Relaxed crystal structures

ErRu3O9 (P-3m1), relaxed in r2SCAN:
{"group": "P-3m1", "cell": {"a": 8.943, "c": 4.739}, "sites": [["Er", "2d", "1/3", "2/3", 0.0057], ["Ru", "6h", 0.3317, 0, 0.5], ["O", "6i", 0.1286, 0.8714, 0.2882], ["O", "6i", 0.2142, 0.7858, 0.7227], ["O", "6i", 0.4534, 0.5466, 0.2754]]}

ErRu3O9 (R-3m), relaxed in r2SCAN:
{"group": "R-3m", "cell": {"a": 8.946, "c": 14.164}, "sites": [["Er", "6c", 0, 0, 0.3317], ["Ru", "18g", 0.3337, 0, 0.5], ["O", "18h", 0.1202, 0.8798, 0.4252], ["O", "18h", 0.2052, 0.7948, 0.5707], ["O", "18h", 0.4526, 0.5474, 0.4254]]}

ErRuO4 (P21/c), relaxed in r2SCAN:
{"group": "P2_1/c", "cell": {"a": 7.404, "b": 5.245, "c": 7.328, "beta": 98.84}, "sites": [["Er", "4e", 0.3472, 0.7825, 0.1077], ["Ru", "4e", 0.1636, 0.272, 0.3037], ["O", "4e", 0.1699, 0.1297, 0.058], ["O", "4e", 0.0649, 0.6028, 0.1957], ["O", "4e", 0.3907, 0.4833, 0.3257], ["O", "4e", 0.3165, -0.0069, 0.3801]]}

ErRuO4 (P-1), relaxed in r2SCAN:
{"group": "P-1", "cell": {"a": 5.254, "b": 7.325, "c": 7.412, "alpha": 99.11, "beta": 92.62, "gamma": 89.47}, "sites": [["Er", "2i", 0.2012, 0.3953, 0.1685], ["Er", "2i", 0.2663, 0.8906, 0.1329], ["Ru", "2i", 0.2387, 0.3008, 0.6653], ["Ru", "2i", 0.2824, 0.8047, 0.6643], ["O", "2i", 0.0189, 0.8812, 0.8307], ["O", "2i", 0.0381, 0.3277, 0.8887], ["O", "2i", 0.0927, 0.807, 0.4401], ["O", "2i", 0.145, 0.5575, 0.6675], ["O", "2i", 0.383, 0.0568, 0.6752], ["O", "2i", 0.3936, 0.2996, 0.4346], ["O", "2i", 0.4676, 0.6236, 0.1922], ["O", "2i", 0.4952, 0.177, 0.1066]]}

Sr3Er2Ru12O36 (P-3m1), relaxed in r2SCAN:
{"group": "P-3m1", "cell": {"a": 8.991, "c": 9.965}, "sites": [["Er", "2d", "1/3", "2/3", -0.0006], ["Sr", "1b", 0, 0, 0.5], ["Sr", "2d", "1/3", "2/3", 0.5029], ["Ru", "12j", 0.332, 0.9992, 0.2356], ["O", "6i", 0.1267, 0.8733, 0.1366], ["O", "6i", 0.4522, 0.5478, 0.1311], ["O", "6i", 0.7846, 0.2154, 0.1317], ["O", "6i", 0.872, 0.128, 0.3426], ["O", "6i", 0.2058, 0.7942, 0.3432], ["O", "6i", 0.5384, 0.4616, 0.3432]]}

SrRu2O6 (Pnma), relaxed in r2SCAN:
{"group": "Pnma", "cell": {"a": 10.741, "b": 7.424, "c": 5.557}, "sites": [["Sr", "4c", 0.0477, 0.25, 0.5435], ["Ru", "8d", 0.1406, 0.9993, 0.0531], ["O", "8d", 0.9784, 0.0379, 0.2143], ["O", "8d", 0.222, 0.0534, 0.3487], ["O", "4c", 0.1458, 0.25, 0.9617], ["O", "4c", 0.1323, 0.75, 0.1498]]}

Sr3Er2Ru12O36 (R-3m), relaxed in r2SCAN:
{"group": "R-3m", "cell": {"a": 8.991, "c": 29.901}, "sites": [["Er", "6c", 0, 0, 0.3332], ["Sr", "3b", 0, 0, 0.5], ["Sr", "6c", 0, 0, 0.1669], ["Ru", "36i", 0.3321, 0.9993, 0.0785], ["O", "18h", 0.1268, 0.8732, 0.0456], ["O", "18h", 0.4522, 0.5478, 0.0437], ["O", "18h", 0.7846, 0.2154, 0.0439], ["O", "18h", 0.872, 0.128, 0.1141], ["O", "18h", 0.2058, 0.7942, 0.1144], ["O", "18h", 0.5384, 0.4616, 0.1145]]}

Sr3Er2Ru12O36 (Pm), relaxed in r2SCAN:
{"group": "Pm", "cell": {"a": 5.365, "b": 7.58, "c": 15.872, "beta": 89.47}, "sites": [["Er", "1a", 0.5565, 0, 0.1662], ["Er", "1a", 0.5672, 0, 0.842], ["Sr", "1a", 0.0285, 0, 0.3305], ["Sr", "1a", 0.5139, 0, 0.4998], ["Sr", "1a", 0.0139, 0, 0.6672], ["Ru", "2c", 0.0044, 0.2652, 0.1565], ["Ru", "2c", -0.0005, 0.265, 0.4996], ["Ru", "2c", 0.0088, 0.2631, 0.8413], ["Ru", "2c", 0.4999, 0.2621, -0.0005], ["Ru", "2c", 0.5057, 0.2643, 0.3291], ["Ru", "2c", 0.494, 0.2671, 0.6732], ["O", "1a", 0.4779, 0, 0.0298], ["O", "1a", 0.5021, 0, 0.3477], ["O", "1a", 0.4819, 0, 0.7011], ["O", "1a", 0.9801, 0, 0.1396], ["O", "1a", 1.0008, 0, 0.4841], ["O", "1a", 0.9862, 0, 0.8162], ["O", "1b", 0.5088, 0.5, 0.3049], ["O", "1b", 0.5287, 0.5, 0.6483], ["O", "1b", 0.5256, 0.5, 0.9707], ["O", "1b", 0.0054, 0.5, 0.1922], ["O", "1b", 0.0041, 0.5, 0.5237], ["O", "1b", 0.002, 0.5, 0.868], ["O", "2c", 0.2928, 0.2007, 0.2317], ["O", "2c", 0.2676, 0.2162, 0.5794], ["O", "2c", 0.3085, 0.2059, 0.8985], ["O", "2c", 0.7745, 0.2029, 0.2522], ["O", "2c", 0.7615, 0.2118, 0.5921], ["O", "2c", 0.7836, 0.1964, 0.9318], ["O", "2c", 0.6941, 0.2794, 0.0998], ["O", "2c", 0.7301, 0.2754, 0.422], ["O", "2c", 0.7044, 0.2639, 0.7706], ["O", "2c", 0.2142, 0.2986, 0.0664], ["O", "2c", 0.2295, 0.275, 0.4067], ["O", "2c", 0.2022, 0.2912, 0.741]]}
